Relaxed structures: Pt5InGe

In Pt5InGe, every In atom was replaced by Al or Pb. Each began in the structure of Pt5InGe, and the atoms and the lattice relaxed within its symmetry.

Pt5InGe (P4/mmm), relaxed in LDA (VASP):
{"group": "P4/mmm", "cell": {"a": 3.955, "c": 7.104}, "sites": [["Ge", "1b", 0, 0, 0.5], ["In", "1c", 0.5, 0.5, 0], ["Pt", "1a", 0, 0, 0], ["Pt", "4i", 0, 0.5, 0.2858]]}

Pt5InGe (P4/mmm), relaxed in r2SCAN+SOC (our DFT code):
{"group": "P4/mmm", "cell": {"a": 3.989, "c": 7.179}, "sites": [["Ge", "1b", 0, 0, 0.5], ["In", "1c", 0.5, 0.5, 0], ["Pt", "1a", 0, 0, 0], ["Pt", "4i", 0, 0.5, 0.2863]]}

Pt5InGe (P4/mmm), relaxed in r2SCAN-L (VASP):
{"group": "P4/mmm", "cell": {"a": 4.024, "c": 7.239}, "sites": [["Ge", "1b", 0, 0, 0.5], ["In", "1c", 0.5, 0.5, 0], ["Pt", "1a", 0, 0, 0], ["Pt", "4i", 0, 0.5, 0.2863]]}

Pt5InGe (P4/mmm), relaxed in HISS (our DFT code):
{"group": "P4/mmm", "cell": {"a": 3.966, "c": 7.153}, "sites": [["Ge", "1b", 0, 0, 0.5], ["In", "1c", 0.5, 0.5, 0], ["Pt", "1a", 0, 0, 0], ["Pt", "4i", 0, 0.5, 0.2879]]}

Pt5AlGe (P4/mmm), unstable to distortion according to a learned potential, relaxed in PBEsol (our DFT code):
{"group": "P4/mmm", "cell": {"a": 3.913, "c": 7.021}, "sites": [["Al", "1c", 0.5, 0.5, 0], ["Ge", "1b", 0, 0, 0.5], ["Pt", "1a", 0, 0, 0], ["Pt", "4i", 0, 0.5, 0.2741]]}

Pt5AlGe (P4/mmm), unstable to distortion according to a learned potential, relaxed in LDA (VASP):
{"group": "P4/mmm", "cell": {"a": 3.894, "c": 6.992}, "sites": [["Al", "1c", 0.5, 0.5, 0], ["Ge", "1b", 0, 0, 0.5], ["Pt", "1a", 0, 0, 0], ["Pt", "4i", 0, 0.5, 0.2741]]}

Pt5AlGe (P4/mmm), unstable to distortion according to a learned potential, relaxed in r2SCAN+SOC (our DFT code):
{"group": "P4/mmm", "cell": {"a": 3.923, "c": 7.054}, "sites": [["Al", "1c", 0.5, 0.5, 0], ["Ge", "1b", 0, 0, 0.5], ["Pt", "1a", 0, 0, 0], ["Pt", "4i", 0, 0.5, 0.274]]}

Pt5AlGe (P4/mmm), unstable to distortion according to a learned potential, relaxed in r2SCAN-L (VASP):
{"group": "P4/mmm", "cell": {"a": 3.956, "c": 7.105}, "sites": [["Al", "1c", 0.5, 0.5, 0], ["Ge", "1b", 0, 0, 0.5], ["Pt", "1a", 0, 0, 0], ["Pt", "4i", 0, 0.5, 0.2734]]}

Pt5AlGe (P4/mmm), unstable to distortion according to a learned potential, relaxed in HSE06 (our DFT code):
{"group": "P4/mmm", "cell": {"a": 3.919, "c": 7.036}, "sites": [["Al", "1c", 0.5, 0.5, 0], ["Ge", "1b", 0, 0, 0.5], ["Pt", "1a", 0, 0, 0], ["Pt", "4i", 0, 0.5, 0.2755]]}

Pt5PbGe (P4/mmm), relaxed in LDA (VASP):
{"group": "P4/mmm", "cell": {"a": 4.0, "c": 7.161}, "sites": [["Ge", "1b", 0, 0, 0.5], ["Pb", "1c", 0.5, 0.5, 0], ["Pt", "1a", 0, 0, 0], ["Pt", "4i", 0, 0.5, 0.2923]]}

Pt5PbGe (P4/mmm), relaxed in r2SCAN+SOC (our DFT code):
{"group": "P4/mmm", "cell": {"a": 4.031, "c": 7.251}, "sites": [["Ge", "1b", 0, 0, 0.5], ["Pb", "1c", 0.5, 0.5, 0], ["Pt", "1a", 0, 0, 0], ["Pt", "4i", 0, 0.5, 0.2933]]}

Pt5PbGe (P4/mmm), relaxed in r2SCAN-L (VASP):
{"group": "P4/mmm", "cell": {"a": 4.07, "c": 7.318}, "sites": [["Ge", "1b", 0, 0, 0.5], ["Pb", "1c", 0.5, 0.5, 0], ["Pt", "1a", 0, 0, 0], ["Pt", "4i", 0, 0.5, 0.2937]]}

Pt5PbGe (P4/mmm), relaxed in HISS (our DFT code):
{"group": "P4/mmm", "cell": {"a": 4.011, "c": 7.191}, "sites": [["Ge", "1b", 0, 0, 0.5], ["Pb", "1c", 0.5, 0.5, 0], ["Pt", "1a", 0, 0, 0], ["Pt", "4i", 0, 0.5, 0.2935]]}

Pt5PbGe (P4/mmm), relaxed in HSE06 (our DFT code):
{"group": "P4/mmm", "cell": {"a": 4.025, "c": 7.223}, "sites": [["Ge", "1b", 0, 0, 0.5], ["Pb", "1c", 0.5, 0.5, 0], ["Pt", "1a", 0, 0, 0], ["Pt", "4i", 0, 0.5, 0.2933]]}

Pt5AlGe (P4/mmm), held on the lattice of Pt5InGe, relaxed in r2SCAN (our DFT code):
{"group": "P4/mmm", "cell": {"a": 3.991, "c": 7.183}, "sites": [["Al", "1c", 0.5, 0.5, 0], ["Ge", "1b", 0, 0, 0.5], ["Pt", "1a", 0, 0, 0], ["Pt", "4i", 0, 0.5, 0.2722]]}

Pt5AlGe (P4/mmm), held on the lattice of Pt5InGe, relaxed in PBEsol (our DFT code):
{"group": "P4/mmm", "cell": {"a": 3.976, "c": 7.137}, "sites": [["Al", "1c", 0.5, 0.5, 0], ["Ge", "1b", 0, 0, 0.5], ["Pt", "1a", 0, 0, 0], ["Pt", "4i", 0, 0.5, 0.2722]]}

Pt5AlGe (P4/mmm), held on the lattice of Pt5InGe, relaxed in LDA (VASP):
{"group": "P4/mmm", "cell": {"a": 3.955, "c": 7.103}, "sites": [["Al", "1c", 0.5, 0.5, 0], ["Ge", "1b", 0, 0, 0.5], ["Pt", "1a", 0, 0, 0], ["Pt", "4i", 0, 0.5, 0.2723]]}

Pt5AlGe (P4/mmm), held on the lattice of Pt5InGe, relaxed in r2SCAN+SOC (our DFT code):
{"group": "P4/mmm", "cell": {"a": 3.989, "c": 7.179}, "sites": [["Al", "1c", 0.5, 0.5, 0], ["Ge", "1b", 0, 0, 0.5], ["Pt", "1a", 0, 0, 0], ["Pt", "4i", 0, 0.5, 0.2719]]}

Pt5AlGe (P4/mmm), held on the lattice of Pt5InGe, relaxed in r2SCAN-L (VASP):
{"group": "P4/mmm", "cell": {"a": 4.024, "c": 7.239}, "sites": [["Al", "1c", 0.5, 0.5, 0], ["Ge", "1b", 0, 0, 0.5], ["Pt", "1a", 0, 0, 0], ["Pt", "4i", 0, 0.5, 0.2712]]}

Pt5AlGe (P4/mmm), held on the lattice of Pt5InGe, relaxed in HSE06 (our DFT code):
{"group": "P4/mmm", "cell": {"a": 3.982, "c": 7.176}, "sites": [["Al", "1c", 0.5, 0.5, 0], ["Ge", "1b", 0, 0, 0.5], ["Pt", "1a", 0, 0, 0], ["Pt", "4i", 0, 0.5, 0.2739]]}
